Relaxed structures from a DFT study of N,N'-di-tert-butylacetamidine adsorbed on bare Cu(111)

They can include metastable forms and reference structures, such as a clean host or a free molecule. Learned potentials proposed many of the starting structures, and made any amorphous part.

The free adsorbate (C10H22N2), relaxed in r2SCAN+rVV10:
34
C10H22N2
C 0.476 1.835 -1.498
C -0.036 0.763 -0.555
N 0.628 -0.089 0.127
C 2.086 -0.186 0.173
C 2.372 -1.494 0.922
C 2.751 -0.288 -1.208
C 2.687 0.967 0.986
N -1.408 0.764 -0.49
C -2.268 -0.216 0.191
C -3.703 0.205 -0.118
C -2.022 -1.629 -0.343
C -2.038 -0.167 1.703
H 1.428 2.239 -1.172
H -0.234 2.66 -1.57
H 0.612 1.418 -2.498
H 1.963 -2.341 0.366
H 1.892 -1.473 1.902
H 3.445 -1.647 1.055
H 2.754 0.656 -1.751
H 2.234 -1.034 -1.816
H 3.79 -0.606 -1.098
H 2.538 1.934 0.504
H 3.761 0.821 1.12
H 2.219 1.006 1.971
H -1.878 1.385 -1.125
H -3.895 0.178 -1.194
H -4.404 -0.475 0.366
H -3.899 1.215 0.249
H -0.994 -1.93 -0.151
H -2.206 -1.668 -1.419
H -2.696 -2.334 0.147
H -1.013 -0.446 1.936
H -2.72 -0.858 2.202
H -2.224 0.839 2.083

A slab (C10Cu108H22N2), relaxed in r2SCAN+rVV10 with the first 54 atoms held:
142
Lattice="13.0813 0 0 -6.5407 11.3288 0 0 0 30" pbc="T T F"
Cu 2.907 0 5
Cu 7.267 0 5
Cu 11.628 0 5
Cu 0.727 1.259 5
Cu 5.087 1.259 5
Cu 9.448 1.259 5
Cu -1.454 2.518 5
Cu 2.907 2.518 5
Cu 7.267 2.518 5
Cu 0.727 3.776 5
Cu 5.087 3.776 5
Cu 9.448 3.776 5
Cu -1.454 5.035 5
Cu 2.907 5.035 5
Cu 7.267 5.035 5
Cu -3.634 6.294 5
Cu 0.727 6.294 5
Cu 5.087 6.294 5
Cu -1.454 7.553 5
Cu 2.907 7.553 5
Cu 7.267 7.553 5
Cu -3.634 8.811 5
Cu 0.727 8.811 5
Cu 5.087 8.811 5
Cu -5.814 10.07 5
Cu -1.454 10.07 5
Cu 2.907 10.07 5
Cu 1.454 0 7.056
Cu 5.814 0 7.056
Cu 10.174 0 7.056
Cu -0.727 1.259 7.056
Cu 3.634 1.259 7.056
Cu 7.994 1.259 7.056
Cu 1.454 2.518 7.056
Cu 5.814 2.518 7.056
Cu 10.174 2.518 7.056
Cu -0.727 3.776 7.056
Cu 3.634 3.776 7.056
Cu 7.994 3.776 7.056
Cu -2.907 5.035 7.056
Cu 1.454 5.035 7.056
Cu 5.814 5.035 7.056
Cu -0.727 6.294 7.056
Cu 3.634 6.294 7.056
Cu 7.994 6.294 7.056
Cu -2.907 7.553 7.056
Cu 1.454 7.553 7.056
Cu 5.814 7.553 7.056
Cu -5.087 8.811 7.056
Cu -0.727 8.811 7.056
Cu 3.634 8.811 7.056
Cu -2.907 10.07 7.056
Cu 1.454 10.07 7.056
Cu 5.814 10.07 7.056
Cu 2.172 1.245 9.087
Cu 6.525 1.242 9.116
Cu 10.895 1.247 9.098
Cu -0.009 2.508 9.095
Cu 8.712 2.504 9.095
Cu 2.172 3.766 9.088
Cu 6.512 3.758 9.134
Cu 10.899 3.763 9.095
Cu -0.006 5.025 9.098
Cu 4.363 4.998 9.133
Cu 8.716 5.019 9.088
Cu -2.184 6.279 9.094
Cu 2.174 6.284 9.092
Cu 6.529 6.282 9.087
Cu -0.006 7.538 9.099
Cu 4.348 7.541 9.09
Cu 8.713 7.534 9.089
Cu -2.188 8.797 9.094
Cu 2.174 8.799 9.1
Cu 6.527 8.798 9.089
Cu -4.37 10.053 9.091
Cu -0.004 10.054 9.095
Cu 4.352 10.059 9.098
Cu -2.183 11.324 9.11
Cu 2.174 11.316 9.097
Cu 6.531 11.316 9.095
Cu 4.369 2.512 9.158
Cu 0.702 1.24 11.128
Cu 9.445 1.234 11.135
Cu 2.866 2.498 11.106
Cu 7.274 2.486 11.127
Cu 11.617 2.499 11.141
Cu 0.707 3.759 11.137
Cu 9.447 3.759 11.124
Cu -1.463 5.015 11.14
Cu 2.876 5.022 11.118
Cu 7.272 5.031 11.094
Cu 0.713 6.274 11.143
Cu 5.068 6.296 11.111
Cu 9.446 6.277 11.13
Cu -1.463 7.528 11.136
Cu 2.894 7.531 11.142
Cu 7.26 7.548 11.116
Cu -3.645 8.782 11.12
Cu 0.72 8.785 11.137
Cu 5.073 8.795 11.137
Cu -1.458 10.034 11.121
Cu 2.898 10.047 11.14
Cu 7.245 10.048 11.124
Cu -3.657 11.307 11.105
Cu 0.726 11.297 11.135
Cu 5.075 11.308 11.139
Cu 5.08 1.22 11.211
Cu 5.084 3.758 11.347
H 7.046 5.496 13.194
H -3.603 10.786 13.187
H 7.554 3.046 13.369
H -1.21 10.352 13.526
N 4.918 3.764 13.639
H 4.33 4.597 13.628
H 2.284 3.699 13.788
N 4.635 1.509 14.063
C 4.11 2.664 14.105
C 6.577 5.488 14.186
H 5.767 6.224 14.177
C -3.733 11.098 14.233
H 1.974 0.468 14.266
C 7.213 3.088 14.412
C 2.756 3.108 14.583
C 6.089 4.099 14.561
C -1.343 10.572 14.592
H 6.903 2.087 14.702
C 4.125 0.319 14.776
H 2.094 2.286 14.825
H -4.016 10.199 14.787
H 7.335 5.819 14.899
H 8.063 3.402 15.022
H -0.381 10.913 14.979
H -1.625 9.646 15.097
H 2.856 3.76 15.455
C 5.608 4.142 16.017
H 4.84 4.907 16.155
C 4.002 0.615 16.278
H 5.214 3.18 16.343
H 3.242 1.366 16.495
H 4.96 0.961 16.672
H 6.449 4.395 16.664
H -2.808 11.028 16.808

A slab (C10Cu108H22N2), relaxed in r2SCAN+rVV10 with the first 54 atoms held:
142
Lattice="13.0813 0 0 -6.5407 11.3288 0 0 0 30" pbc="T T F"
Cu 2.907 0 5
Cu 7.267 0 5
Cu 11.628 0 5
Cu 0.727 1.259 5
Cu 5.087 1.259 5
Cu 9.448 1.259 5
Cu -1.454 2.518 5
Cu 2.907 2.518 5
Cu 7.267 2.518 5
Cu 0.727 3.776 5
Cu 5.087 3.776 5
Cu 9.448 3.776 5
Cu -1.454 5.035 5
Cu 2.907 5.035 5
Cu 7.267 5.035 5
Cu -3.634 6.294 5
Cu 0.727 6.294 5
Cu 5.087 6.294 5
Cu -1.454 7.553 5
Cu 2.907 7.553 5
Cu 7.267 7.553 5
Cu -3.634 8.811 5
Cu 0.727 8.811 5
Cu 5.087 8.811 5
Cu -5.814 10.07 5
Cu -1.454 10.07 5
Cu 2.907 10.07 5
Cu 1.454 0 7.056
Cu 5.814 0 7.056
Cu 10.174 0 7.056
Cu -0.727 1.259 7.056
Cu 3.634 1.259 7.056
Cu 7.994 1.259 7.056
Cu 1.454 2.518 7.056
Cu 5.814 2.518 7.056
Cu 10.174 2.518 7.056
Cu -0.727 3.776 7.056
Cu 3.634 3.776 7.056
Cu 7.994 3.776 7.056
Cu -2.907 5.035 7.056
Cu 1.454 5.035 7.056
Cu 5.814 5.035 7.056
Cu -0.727 6.294 7.056
Cu 3.634 6.294 7.056
Cu 7.994 6.294 7.056
Cu -2.907 7.553 7.056
Cu 1.454 7.553 7.056
Cu 5.814 7.553 7.056
Cu -5.087 8.811 7.056
Cu -0.727 8.811 7.056
Cu 3.634 8.811 7.056
Cu -2.907 10.07 7.056
Cu 1.454 10.07 7.056
Cu 5.814 10.07 7.056
Cu 2.171 1.248 9.094
Cu 6.533 1.243 9.098
Cu 10.887 1.243 9.089
Cu -0.009 2.503 9.091
Cu 4.356 2.504 9.096
Cu 8.714 2.499 9.088
Cu -2.176 3.781 9.132
Cu 2.174 3.765 9.092
Cu 6.534 3.758 9.094
Cu -0.028 5.023 9.137
Cu 4.358 5.02 9.093
Cu 8.715 5.023 9.095
Cu -2.175 6.265 9.15
Cu 2.172 6.281 9.095
Cu 6.532 6.28 9.093
Cu -0.009 7.544 9.101
Cu 4.354 7.539 9.097
Cu 8.717 7.539 9.097
Cu -2.186 8.796 9.1
Cu 2.174 8.798 9.099
Cu 6.531 8.799 9.096
Cu -4.37 10.06 9.096
Cu -0.006 10.06 9.096
Cu 4.35 10.057 9.099
Cu -2.188 11.316 9.098
Cu 2.171 11.313 9.099
Cu 6.527 11.315 9.093
Cu 0.716 1.228 11.128
Cu 5.079 1.24 11.14
Cu 9.435 1.236 11.14
Cu 2.906 2.493 11.129
Cu 7.252 2.493 11.136
Cu 11.614 2.469 11.111
Cu 0.727 3.739 11.107
Cu 9.417 3.743 11.105
Cu 5.078 3.756 11.139
Cu 2.906 5.017 11.121
Cu 7.247 5.011 11.121
Cu 0.727 6.291 11.12
Cu 5.074 6.273 11.137
Cu 9.42 6.279 11.13
Cu 2.903 7.538 11.135
Cu 7.245 7.534 11.124
Cu -3.647 8.801 11.121
Cu 0.721 8.806 11.135
Cu 5.073 8.793 11.138
Cu -1.459 10.063 11.133
Cu 2.896 10.052 11.143
Cu 7.249 10.053 11.13
Cu -3.645 11.316 11.13
Cu 0.718 11.313 11.143
Cu 5.072 11.304 11.142
Cu -1.461 7.553 11.15
Cu -1.46 5.011 11.355
H 0.986 4.036 13.207
H 0.568 6.481 13.385
H -3.735 9.095 13.372
H 7.65 7.058 13.471
H -1.792 3.811 13.576
N -1.62 4.812 13.639
H 9.33 3.477 13.94
H 8.174 4.801 13.947
C -2.843 5.439 14.077
H 0.107 2.876 14.229
C 0.563 3.871 14.209
N -2.814 6.697 14.224
C 9.121 4.463 14.36
C 0.228 6.33 14.42
C -3.523 8.968 14.443
C 7.783 7.231 14.547
C -0.427 4.968 14.57
H -2.469 9.202 14.598
H -0.461 7.136 14.661
H 7.169 8.094 14.812
H 1.402 3.88 14.907
C -3.832 7.534 14.875
H -4.143 9.685 14.984
H 1.108 6.385 15.066
H 7.391 6.368 15.085
H 9.002 4.35 15.443
C -0.882 4.749 16.018
H -1.355 3.77 16.134
H -1.58 5.521 16.337
C -3.611 7.425 16.389
H -2.587 7.701 16.648
H -0.016 4.784 16.68
H 9.279 6.41 16.744
H -4.293 8.1 16.91

A slab (C10Cu108H22N2), relaxed in r2SCAN+rVV10 with the first 54 atoms held:
142
Lattice="13.0813 0 0 -6.5407 11.3288 0 0 0 30" pbc="T T F"
Cu 2.907 0 5
Cu 7.267 0 5
Cu 11.628 0 5
Cu 0.727 1.259 5
Cu 5.087 1.259 5
Cu 9.448 1.259 5
Cu -1.454 2.518 5
Cu 2.907 2.518 5
Cu 7.267 2.518 5
Cu 0.727 3.776 5
Cu 5.087 3.776 5
Cu 9.448 3.776 5
Cu -1.454 5.035 5
Cu 2.907 5.035 5
Cu 7.267 5.035 5
Cu -3.634 6.294 5
Cu 0.727 6.294 5
Cu 5.087 6.294 5
Cu -1.454 7.553 5
Cu 2.907 7.553 5
Cu 7.267 7.553 5
Cu -3.634 8.811 5
Cu 0.727 8.811 5
Cu 5.087 8.811 5
Cu -5.814 10.07 5
Cu -1.454 10.07 5
Cu 2.907 10.07 5
Cu 1.454 0 7.056
Cu 5.814 0 7.056
Cu 10.174 0 7.056
Cu -0.727 1.259 7.056
Cu 3.634 1.259 7.056
Cu 7.994 1.259 7.056
Cu 1.454 2.518 7.056
Cu 5.814 2.518 7.056
Cu 10.174 2.518 7.056
Cu -0.727 3.776 7.056
Cu 3.634 3.776 7.056
Cu 7.994 3.776 7.056
Cu -2.907 5.035 7.056
Cu 1.454 5.035 7.056
Cu 5.814 5.035 7.056
Cu -0.727 6.294 7.056
Cu 3.634 6.294 7.056
Cu 7.994 6.294 7.056
Cu -2.907 7.553 7.056
Cu 1.454 7.553 7.056
Cu 5.814 7.553 7.056
Cu -5.087 8.811 7.056
Cu -0.727 8.811 7.056
Cu 3.634 8.811 7.056
Cu -2.907 10.07 7.056
Cu 1.454 10.07 7.056
Cu 5.814 10.07 7.056
Cu 2.173 1.247 9.091
Cu 6.539 1.246 9.098
Cu 10.894 1.245 9.099
Cu -0.01 2.506 9.096
Cu 4.353 2.505 9.092
Cu 8.716 2.506 9.097
Cu 2.167 3.767 9.091
Cu 6.533 3.764 9.098
Cu 10.892 3.762 9.098
Cu -0.013 5.02 9.093
Cu 4.352 5.023 9.096
Cu 8.712 5.02 9.099
Cu -2.193 6.279 9.088
Cu 2.172 6.28 9.093
Cu 6.536 6.279 9.098
Cu -0.007 7.544 9.098
Cu 4.355 7.539 9.095
Cu 8.715 7.533 9.089
Cu -2.178 8.818 9.133
Cu 2.169 8.803 9.098
Cu 6.536 8.793 9.094
Cu -4.369 10.055 9.091
Cu 4.357 10.057 9.096
Cu -2.177 11.298 9.136
Cu 2.17 11.317 9.099
Cu 6.533 11.315 9.096
Cu -0.028 10.061 9.152
Cu 0.704 1.246 11.128
Cu 9.444 1.248 11.14
Cu 5.088 1.26 11.112
Cu 2.892 2.51 11.116
Cu 7.267 2.511 11.133
Cu 11.615 2.501 11.141
Cu 0.713 3.758 11.138
Cu 5.077 3.766 11.135
Cu 9.438 3.761 11.143
Cu -1.468 5.01 11.138
Cu 2.895 5.012 11.132
Cu 7.258 5.017 11.142
Cu 0.711 6.263 11.121
Cu 5.08 6.272 11.134
Cu 9.434 6.272 11.14
Cu -1.468 7.51 11.107
Cu 2.903 7.527 11.112
Cu 7.253 7.529 11.142
Cu -3.67 8.777 11.113
Cu 0.724 8.784 11.141
Cu 5.082 8.791 11.13
Cu 7.247 10.047 11.132
Cu 2.906 10.059 11.124
Cu -3.667 11.311 11.106
Cu 0.734 11.322 11.149
Cu 5.079 11.312 11.138
Cu -1.471 10.053 11.359
H 3.204 0.579 13.151
H 2.655 7.878 13.233
H 5.634 1.143 13.378
H -2.427 9.245 13.582
N -1.592 9.827 13.636
H -1.58 7.196 13.701
H 3.121 10.239 13.724
C -0.515 8.995 14.126
C 3.192 0.126 14.154
N 0.634 9.525 14.184
H -4.077 10.639 14.157
H 1.67 6.846 14.273
C 2.363 7.686 14.275
C 5.579 0.798 14.42
C -0.988 7.625 14.522
C -1.958 10.988 14.553
H 6.582 0.493 14.713
H -0.181 6.938 14.744
H 2.846 0.9 14.841
H 3.268 7.384 14.808
C 2.888 10.049 14.778
C 1.806 8.97 14.888
H 5.253 1.641 15.033
H 2.542 10.987 15.216
H 3.805 9.737 15.281
H -1.651 7.697 15.389
C -2.019 10.504 16.008
H -2.771 9.721 16.13
H -1.055 10.129 16.35
C 1.48 8.758 16.372
H 0.718 7.992 16.522
H 4.239 0.01 16.651
H 1.129 9.691 16.819
H 2.381 8.449 16.905

A slab (C10Cu108H22N2), relaxed in r2SCAN+rVV10 with the first 54 atoms held:
142
Lattice="13.0813 0 0 -6.5407 11.3288 0 0 0 30" pbc="T T F"
Cu 2.907 0 5
Cu 7.267 0 5
Cu 11.628 0 5
Cu 0.727 1.259 5
Cu 5.087 1.259 5
Cu 9.448 1.259 5
Cu -1.454 2.518 5
Cu 2.907 2.518 5
Cu 7.267 2.518 5
Cu 0.727 3.776 5
Cu 5.087 3.776 5
Cu 9.448 3.776 5
Cu -1.454 5.035 5
Cu 2.907 5.035 5
Cu 7.267 5.035 5
Cu -3.634 6.294 5
Cu 0.727 6.294 5
Cu 5.087 6.294 5
Cu -1.454 7.553 5
Cu 2.907 7.553 5
Cu 7.267 7.553 5
Cu -3.634 8.811 5
Cu 0.727 8.811 5
Cu 5.087 8.811 5
Cu -5.814 10.07 5
Cu -1.454 10.07 5
Cu 2.907 10.07 5
Cu 1.454 0 7.056
Cu 5.814 0 7.056
Cu 10.174 0 7.056
Cu -0.727 1.259 7.056
Cu 3.634 1.259 7.056
Cu 7.994 1.259 7.056
Cu 1.454 2.518 7.056
Cu 5.814 2.518 7.056
Cu 10.174 2.518 7.056
Cu -0.727 3.776 7.056
Cu 3.634 3.776 7.056
Cu 7.994 3.776 7.056
Cu -2.907 5.035 7.056
Cu 1.454 5.035 7.056
Cu 5.814 5.035 7.056
Cu -0.727 6.294 7.056
Cu 3.634 6.294 7.056
Cu 7.994 6.294 7.056
Cu -2.907 7.553 7.056
Cu 1.454 7.553 7.056
Cu 5.814 7.553 7.056
Cu -5.087 8.811 7.056
Cu -0.727 8.811 7.056
Cu 3.634 8.811 7.056
Cu -2.907 10.07 7.056
Cu 1.454 10.07 7.056
Cu 5.814 10.07 7.056
Cu 2.176 1.245 9.09
Cu 6.533 1.246 9.097
Cu 10.904 1.229 9.137
Cu -0.004 2.509 9.087
Cu 4.351 2.506 9.097
Cu 8.716 2.503 9.094
Cu 2.173 3.763 9.099
Cu 6.531 3.766 9.096
Cu 10.893 3.766 9.087
Cu -0.007 5.021 9.099
Cu 4.349 5.021 9.096
Cu 8.71 5.025 9.095
Cu -2.189 6.28 9.098
Cu 2.17 6.277 9.098
Cu 6.529 6.279 9.094
Cu -0.007 7.535 9.097
Cu 4.349 7.539 9.094
Cu 8.715 7.539 9.095
Cu -2.186 8.794 9.093
Cu 2.177 8.799 9.101
Cu 6.531 8.798 9.095
Cu -4.366 10.059 9.092
Cu -0.007 10.052 9.096
Cu 4.362 10.078 9.149
Cu -2.184 11.315 9.093
Cu 2.174 11.313 9.103
Cu 6.513 11.318 9.133
Cu 5.069 1.242 11.131
Cu 9.423 1.244 11.128
Cu 0.736 1.263 11.112
Cu -1.453 2.523 11.105
Cu 2.9 2.502 11.145
Cu 7.251 2.505 11.124
Cu 0.72 3.762 11.144
Cu 5.073 3.757 11.137
Cu 9.439 3.764 11.119
Cu -1.464 5.022 11.138
Cu 2.895 5.015 11.141
Cu 7.257 5.015 11.137
Cu 0.715 6.27 11.142
Cu 5.075 6.264 11.133
Cu 9.438 6.271 11.141
Cu -1.464 7.53 11.139
Cu 2.89 7.524 11.133
Cu 7.261 7.519 11.122
Cu -3.636 8.784 11.128
Cu 0.709 8.78 11.133
Cu 5.075 8.772 11.121
Cu -1.472 10.046 11.129
Cu 2.877 10.043 11.149
Cu 7.272 10.042 11.107
Cu -3.639 11.314 11.127
Cu 0.702 11.306 11.122
Cu 5.082 11.307 11.355
H 7.147 9.668 13.206
H 4.816 8.81 13.38
H 0.405 11.243 13.371
H 7.868 2.396 13.475
N 11.714 0.209 13.64
H 12.495 0.858 13.577
H -1.27 2.719 13.947
H 10.089 3.064 13.926
C 10.56 0.956 14.077
N 9.484 0.303 14.227
C 7.078 10.116 14.208
H -5.37 11.008 14.23
C 10.846 2.412 14.356
C 4.779 9.177 14.416
C 0.618 11.122 14.442
C 7.788 2.195 14.551
H 0.936 10.09 14.6
C 5.632 10.425 14.569
H 3.737 9.371 14.659
H 6.736 2.303 14.82
C 8.252 0.771 14.877
H 7.488 9.384 14.905
H -0.313 11.307 14.982
H 8.347 2.963 15.086
H 5.171 8.386 15.059
H 10.869 2.579 15.437
C 5.594 10.925 16.018
H 12.747 0.494 16.136
H 4.576 11.144 16.336
C 8.454 0.629 16.391
H 2.18 10.931 16.648
H 9.241 1.297 16.749
H 5.995 10.154 16.678
H 7.53 0.886 16.913

The free adsorbate (C10H22N2), relaxed in r2SCAN+rVV10:
34
C10H22N2
C 0.458 2.315 -0.525
C 0.395 0.833 -0.205
N -0.613 0.132 0.15
C -1.965 0.644 0.372
C -2.036 1.433 1.686
C -2.529 1.471 -0.793
C -2.842 -0.606 0.52
N 1.62 0.231 -0.354
C 1.93 -1.201 -0.246
C 3.418 -1.329 -0.562
C 1.667 -1.698 1.177
C 1.119 -2.017 -1.257
H 0.178 2.485 -1.566
H 1.467 2.703 -0.378
H -0.217 2.89 0.1
H -1.443 2.348 1.65
H -1.659 0.82 2.506
H -3.068 1.712 1.91
H -2.355 0.95 -1.738
H -2.091 2.465 -0.863
H -3.607 1.596 -0.671
H -2.823 -1.187 -0.404
H -3.877 -0.338 0.744
H -2.457 -1.237 1.322
H 2.357 0.812 -0.711
H 4.018 -0.749 0.144
H 3.727 -2.372 -0.493
H 3.634 -0.98 -1.576
H 0.613 -1.591 1.423
H 2.258 -1.125 1.894
H 1.949 -2.75 1.259
H 0.055 -1.914 -1.055
H 1.394 -3.071 -1.187
H 1.322 -1.674 -2.274

A slab (C10Cu108H22N2), relaxed in rev-vdW-DF2 with the first 54 atoms held:
142
Lattice="13.2553 0 0 -6.6277 11.4794 0 0 0 30.399" pbc="T T F"
Cu 2.946 0 5.066
Cu 7.364 0 5.066
Cu 11.783 0 5.066
Cu 0.737 1.276 5.066
Cu 5.155 1.276 5.066
Cu 9.574 1.276 5.066
Cu -1.473 2.551 5.066
Cu 2.946 2.551 5.066
Cu 7.364 2.551 5.066
Cu 0.737 3.826 5.066
Cu 5.155 3.826 5.066
Cu 9.574 3.826 5.066
Cu -1.473 5.102 5.066
Cu 2.946 5.102 5.066
Cu 7.364 5.102 5.066
Cu -3.682 6.378 5.066
Cu 0.737 6.378 5.066
Cu 5.155 6.378 5.066
Cu -1.473 7.654 5.066
Cu 2.946 7.654 5.066
Cu 7.364 7.654 5.066
Cu -3.682 8.928 5.066
Cu 0.737 8.928 5.066
Cu 5.155 8.928 5.066
Cu -5.891 10.204 5.066
Cu -1.473 10.204 5.066
Cu 2.946 10.204 5.066
Cu 1.473 0 7.15
Cu 5.891 0 7.15
Cu 10.309 0 7.15
Cu -0.737 1.276 7.15
Cu 3.682 1.276 7.15
Cu 8.1 1.276 7.15
Cu 1.473 2.551 7.15
Cu 5.891 2.551 7.15
Cu 10.309 2.551 7.15
Cu -0.737 3.826 7.15
Cu 3.682 3.826 7.15
Cu 8.1 3.826 7.15
Cu -2.946 5.102 7.15
Cu 1.473 5.102 7.15
Cu 5.891 5.102 7.15
Cu -0.737 6.378 7.15
Cu 3.682 6.378 7.15
Cu 8.1 6.378 7.15
Cu -2.946 7.654 7.15
Cu 1.473 7.654 7.15
Cu 5.891 7.654 7.15
Cu -5.155 8.928 7.15
Cu -0.737 8.928 7.15
Cu 3.682 8.928 7.15
Cu -2.946 10.204 7.15
Cu 1.473 10.204 7.15
Cu 5.891 10.204 7.15
Cu 11.042 1.249 9.236
Cu 2.201 1.257 9.215
Cu 6.617 1.258 9.218
Cu -0.006 2.536 9.211
Cu 4.407 2.534 9.219
Cu 8.827 2.534 9.212
Cu 2.2 3.808 9.219
Cu 6.616 3.811 9.217
Cu 11.037 3.811 9.209
Cu -0.009 5.084 9.218
Cu 4.406 5.083 9.216
Cu 8.825 5.088 9.215
Cu -2.22 6.36 9.218
Cu 2.197 6.357 9.217
Cu 6.615 6.359 9.215
Cu -0.01 7.633 9.218
Cu 4.406 7.635 9.215
Cu 8.829 7.636 9.216
Cu -2.218 8.909 9.216
Cu 2.201 8.911 9.22
Cu 6.617 8.911 9.216
Cu -4.426 10.188 9.214
Cu -0.011 10.183 9.217
Cu 4.413 10.199 9.245
Cu -2.218 11.461 9.216
Cu 2.197 11.46 9.217
Cu 6.607 11.464 9.237
Cu 5.136 1.249 11.285
Cu 9.55 1.249 11.271
Cu 0.731 1.26 11.278
Cu 2.932 2.526 11.293
Cu 7.346 2.527 11.278
Cu 11.775 2.536 11.262
Cu 0.723 3.802 11.292
Cu 5.138 3.799 11.288
Cu 9.559 3.804 11.27
Cu -1.487 5.079 11.286
Cu 2.929 5.074 11.29
Cu 7.349 5.075 11.288
Cu 0.72 6.348 11.291
Cu 5.139 6.343 11.282
Cu 9.559 6.348 11.29
Cu -1.488 7.625 11.289
Cu 2.924 7.62 11.28
Cu 7.353 7.618 11.277
Cu -3.693 8.898 11.283
Cu 0.717 8.896 11.287
Cu 5.139 8.893 11.271
Cu -1.492 10.175 11.285
Cu 2.918 10.177 11.29
Cu 7.358 10.175 11.268
Cu 0.713 11.45 11.282
Cu -3.695 11.455 11.284
Cu 5.145 11.459 11.399
H 4.901 8.989 13.502
H 7.224 9.969 13.573
H 7.977 2.183 13.701
H 0.577 11.15 13.827
H 10.164 2.935 13.98
H 12.662 0.774 14.12
H -1.35 2.654 14.127
N 11.855 0.157 14.22
C 10.692 0.893 14.547
C 10.925 2.394 14.554
C 4.777 9.197 14.583
C 7.09 10.149 14.656
N 9.628 0.24 14.822
C 7.883 2.131 14.801
H 3.712 9.376 14.77
H -5.527 11.002 14.941
C 0.672 11.193 14.927
H 6.818 2.268 15.042
C 5.619 10.408 14.985
H 5.113 8.304 15.132
H 8.433 2.975 15.238
H 7.45 9.256 15.186
C 8.353 0.761 15.325
H 0.974 10.194 15.273
H -0.315 11.44 15.345
H 10.901 2.766 15.591
C 5.484 10.662 16.498
H 12.714 0.053 16.8
H 4.437 10.84 16.772
C 8.452 0.811 16.861
H 5.845 9.786 17.056
H 9.222 1.529 17.182
H 7.489 1.121 17.296
H 2.083 11.3 17.262

A slab (C10Cu108H22N2), relaxed in vdW-DF2 with the first 54 atoms held:
142
Lattice="13.7917 0 0 -6.8958 11.9439 0 0 0 31.629" pbc="T T F"
Cu 3.065 0 5.271
Cu 7.662 0 5.271
Cu 12.259 0 5.271
Cu 0.766 1.327 5.271
Cu 5.363 1.327 5.271
Cu 9.961 1.327 5.271
Cu -1.533 2.655 5.271
Cu 3.065 2.655 5.271
Cu 7.662 2.655 5.271
Cu 0.767 3.981 5.271
Cu 5.363 3.981 5.271
Cu 9.961 3.981 5.271
Cu -1.533 5.308 5.271
Cu 3.065 5.308 5.271
Cu 7.662 5.308 5.271
Cu -3.831 6.636 5.271
Cu 0.766 6.636 5.271
Cu 5.363 6.636 5.271
Cu -1.533 7.963 5.271
Cu 3.065 7.963 5.271
Cu 7.662 7.963 5.271
Cu -3.831 9.289 5.271
Cu 0.767 9.289 5.271
Cu 5.363 9.289 5.271
Cu -6.13 10.617 5.271
Cu -1.533 10.617 5.271
Cu 3.065 10.617 5.271
Cu 1.533 0 7.439
Cu 6.13 0 7.439
Cu 10.726 0 7.439
Cu -0.766 1.327 7.439
Cu 3.831 1.327 7.439
Cu 8.428 1.327 7.439
Cu 1.533 2.655 7.439
Cu 6.13 2.655 7.439
Cu 10.726 2.655 7.439
Cu -0.766 3.981 7.439
Cu 3.831 3.981 7.439
Cu 8.428 3.981 7.439
Cu -3.065 5.308 7.439
Cu 1.533 5.308 7.439
Cu 6.13 5.308 7.439
Cu -0.767 6.636 7.439
Cu 3.831 6.636 7.439
Cu 8.428 6.636 7.439
Cu -3.065 7.963 7.439
Cu 1.533 7.963 7.439
Cu 6.13 7.963 7.439
Cu -5.363 9.289 7.439
Cu -0.767 9.289 7.439
Cu 3.831 9.289 7.439
Cu -3.065 10.617 7.439
Cu 1.533 10.617 7.439
Cu 6.13 10.617 7.439
Cu 2.282 1.298 9.59
Cu 6.878 1.3 9.587
Cu 11.481 1.299 9.589
Cu -0.015 2.627 9.588
Cu 4.579 2.627 9.589
Cu 9.177 2.63 9.584
Cu 2.281 3.952 9.591
Cu 6.877 3.956 9.587
Cu 11.477 3.954 9.589
Cu -0.017 5.279 9.591
Cu 4.578 5.278 9.588
Cu 9.177 5.282 9.589
Cu -2.315 6.606 9.591
Cu 2.28 6.605 9.589
Cu 6.879 6.607 9.587
Cu -0.017 7.932 9.59
Cu 4.579 7.933 9.588
Cu 9.181 7.934 9.587
Cu -2.314 9.259 9.589
Cu 2.282 9.26 9.59
Cu 6.88 9.262 9.587
Cu -4.61 10.589 9.587
Cu -0.017 10.586 9.589
Cu 4.582 10.593 9.595
Cu -2.315 11.915 9.589
Cu 2.282 11.915 9.585
Cu 6.878 11.917 9.593
Cu 5.336 1.286 11.746
Cu 9.937 1.291 11.726
Cu 7.636 2.617 11.741
Cu 12.238 2.614 11.749
Cu 9.936 3.941 11.747
Cu 5.339 6.587 11.742
Cu 3.035 7.917 11.746
Cu 7.643 7.916 11.739
Cu 5.339 9.244 11.732
Cu -1.56 10.573 11.747
Cu 3.036 10.574 11.745
Cu 7.643 10.577 11.739
Cu 0.74 11.902 11.735
Cu 0.742 1.287 11.752
Cu 3.039 2.611 11.753
Cu 0.741 3.938 11.754
Cu 5.338 3.938 11.751
Cu -1.557 5.265 11.753
Cu 3.039 5.265 11.751
Cu 7.638 5.266 11.752
Cu 0.74 6.591 11.753
Cu 9.937 6.593 11.752
Cu -1.557 7.92 11.753
Cu -3.854 9.247 11.75
Cu 0.74 9.243 11.753
Cu -3.855 11.902 11.751
Cu 5.339 11.905 11.771
H 5.371 9.187 14.201
H 0.922 11.877 14.289
H 9.813 1.643 14.517
H 7.439 10.655 14.534
H 0.989 9.388 15.11
C 7.575 0.157 15.333
H 11.31 2.057 15.345
C 5.279 9.099 15.29
H 12.612 0.462 15.379
C 10.383 1.487 15.435
N 5.106 11.603 15.446
H 7.763 1.216 15.509
H 4.233 8.927 15.53
H -0.393 11.93 15.465
H 5.875 8.238 15.608
C 7.302 10.572 15.616
C 3.759 11.936 15.663
H 7.884 9.717 15.967
C 5.809 10.382 15.97
N 2.928 11.011 15.982
C 0.89 9.736 16.143
H -6.083 11.474 16.085
H 9.807 1.904 16.262
C 1.482 11.166 16.282
H -0.169 9.72 16.414
H 1.432 9.04 16.787
C 5.65 10.276 17.511
H 4.601 10.163 17.781
C 1.323 11.64 17.752
H 8.631 0.698 17.892
H 6.202 9.41 17.884
H 6.046 11.172 17.998
H 0.267 11.665 18.036
H 1.847 10.959 18.426
